Relaxed crystal structures

RbPbCl2F (Amm2), relaxed in HSE06:
{"group": "Amm2", "cell": {"a": 4.642, "b": 8.363, "c": 8.099}, "sites": [["Rb", "2a", 0, 0, 0], ["Pb", "2b", 0.5, 0, 0.4246], ["Cl", "4e", 0.5, 0.2458, 0.1807], ["F", "2a", 0, 0, 0.3583]]}

PbClF (P4/nmm), relaxed in HSE06:
{"group": "P4/nmm", "origin": 2, "cell": {"a": 4.115, "c": 7.337}, "sites": [["Pb", "2c", 0.25, 0.25, 0.2038], ["Cl", "2c", 0.25, 0.25, 0.6504], ["F", "2a", 0.75, 0.25, 0]]}

PbCl2 (Pnma), relaxed in HSE06:
{"group": "Pnma", "cell": {"a": 7.767, "b": 4.555, "c": 9.4}, "sites": [["Pb", "4c", 0.235, 0.25, 0.0789], ["Cl", "4c", 0.1421, 0.25, 0.4175], ["Cl", "4c", 0.0101, 0.25, 0.8486]]}

PbCl2 (Fm-3m), relaxed in HSE06:
{"group": "Fm-3m", "cell": {"a": 7.022}, "sites": [["Pb", "4a", 0, 0, 0], ["Cl", "8c", 0.25, 0.25, 0.25]]}

Pb2Cl3F (P42/mcm), relaxed in HSE06:
{"group": "P4_2/mcm", "cell": {"a": 6.764, "c": 6.817}, "sites": [["Pb", "4i", 0.228, 0.228, 0], ["F", "2b", 0, 0, 0.25], ["Cl", "2d", 0.5, 0.5, 0.25], ["Cl", "4e", 0, 0.5, 0.25]]}

PbClF (P42/mmc), relaxed in HSE06:
{"group": "P4_2/mmc", "cell": {"a": 4.614, "c": 6.73}, "sites": [["Pb", "2c", 0, 0.5, 0], ["Cl", "2e", 0, 0, 0.25], ["F", "2f", 0.5, 0.5, 0.25]]}

Pb3Cl5F (Imm2), relaxed in HSE06:
{"group": "Imm2", "cell": {"a": 5.114, "b": 13.949, "c": 7.172}, "sites": [["Pb", "2a", 0, 0, 0.03], ["Pb", "4d", 0, 0.3462, 1.0315], ["F", "2b", 0, 0.5, 0.9085], ["Cl", "2b", 0, 0.5, 0.3557], ["Cl", "4d", 0, 0.1522, 0.3027], ["Cl", "4d", 0, 0.1696, 0.7818]]}

Pb2Cl3F (Fdd2), relaxed in HSE06:
{"group": "Fdd2", "cell": {"a": 8.918, "b": 10.409, "c": 14.431}, "sites": [["Pb", "16b", 0.2344, -0.0045, 0.125], ["F", "8a", 0, 0, 0.0523], ["Cl", "8a", 0, 0, 0.2714], ["Cl", "8a", 0, 0, 0.5027], ["Cl", "8a", 0, 0, 0.7891]]}

Pb2Cl3F (P2/c), relaxed in HSE06:
{"group": "P2/c", "cell": {"a": 6.842, "b": 7.064, "c": 7.054, "beta": 97.77}, "sites": [["Pb", "4g", 0.2472, 0.2557, 0.4554], ["F", "2e", 0, 0.1084, 0.25], ["Cl", "2e", 0, 0.5715, 0.25], ["Cl", "2f", 0.5, -0.004, 0.25], ["Cl", "2f", 0.5, 0.479, 0.25]]}

Pb2Cl3F (C2), relaxed in HSE06:
{"group": "C2", "cell": {"a": 7.02, "b": 7.057, "c": 6.835, "beta": 96.54}, "sites": [["Pb", "4c", 0.2039, 0.25, 0.2452], ["F", "2a", 0, 0.103, 0], ["Cl", "2a", 0, 0.561, 0], ["Cl", "2b", 0, 0.0134, 0.5], ["Cl", "2b", 0, 0.4963, 0.5]]}

Pb2Cl3F (Cmmm), relaxed in HSE06:
{"group": "Cmmm", "cell": {"a": 9.551, "b": 10.032, "c": 7.093}, "sites": [["Pb", "4g", 0.2004, 0, 0], ["Pb", "4j", 0, 0.2791, 0.5], ["F", "4k", 0, 0, 0.1885], ["Cl", "4l", 0, 0.5, 0.2607], ["Cl", "8m", 0.25, 0.25, 0.2477]]}

Pb2Cl3F (Cc), relaxed in HSE06:
{"group": "Cc", "cell": {"a": 9.751, "b": 10.153, "c": 8.119, "beta": 122.42}, "sites": [["Pb", "4a", 0.1275, 0.3603, 0.23], ["Pb", "4a", 0.1617, 0.1567, 0.8086], ["F", "4a", 0.0573, 0.2015, -0.0023], ["Cl", "4a", 0.3239, 0.4091, 0.0508], ["Cl", "4a", 0.7655, 0.3766, -0.0047], ["Cl", "4a", 0.0306, 0.6236, 0.0398]]}

PbClF (Fddd), relaxed in HSE06:
{"group": "Fddd", "origin": 1, "cell": {"a": 8.513, "b": 10.541, "c": 13.497}, "sites": [["Pb", "16e", 0.2243, 0, 0], ["F", "16g", 0, 0, 0.1013], ["Cl", "16g", 0, 0, 0.3443]]}

Rb2PbCl6 (Fm-3m), relaxed in HSE06:
{"group": "Fm-3m", "cell": {"a": 10.451}, "sites": [["Pb", "4a", 0, 0, 0], ["Rb", "8c", 0.25, 0.25, 0.25], ["Cl", "24e", 0.2416, 0, 0]]}

Pb2Cl3F (Fmm2), relaxed in HSE06:
{"group": "Fmm2", "cell": {"a": 9.582, "b": 9.746, "c": 14.262}, "sites": [["Pb", "8d", 0.2279, 0, 0.125], ["Pb", "8c", 0, 0.2173, 0.3701], ["F", "4a", 0, 0, 0.0761], ["F", "4a", 0, 0, 0.2874], ["Cl", "4a", 0, 0, 0.5263], ["Cl", "4a", 0, 0, 0.8128], ["Cl", "8b", 0.25, 0.25, 0.4959], ["Cl", "8b", 0.25, 0.25, 0.2434]]}

RbPbCl3 (Pm-3m), relaxed in HSE06:
{"group": "Pm-3m", "cell": {"a": 5.684}, "sites": [["Rb", "1a", 0, 0, 0], ["Pb", "1b", 0.5, 0.5, 0.5], ["Cl", "3c", 0, 0.5, 0.5]]}

RbCl (Pm-3m), relaxed in HSE06:
{"group": "Pm-3m", "cell": {"a": 3.97}, "sites": [["Rb", "1a", 0, 0, 0], ["Cl", "1b", 0.5, 0.5, 0.5]]}
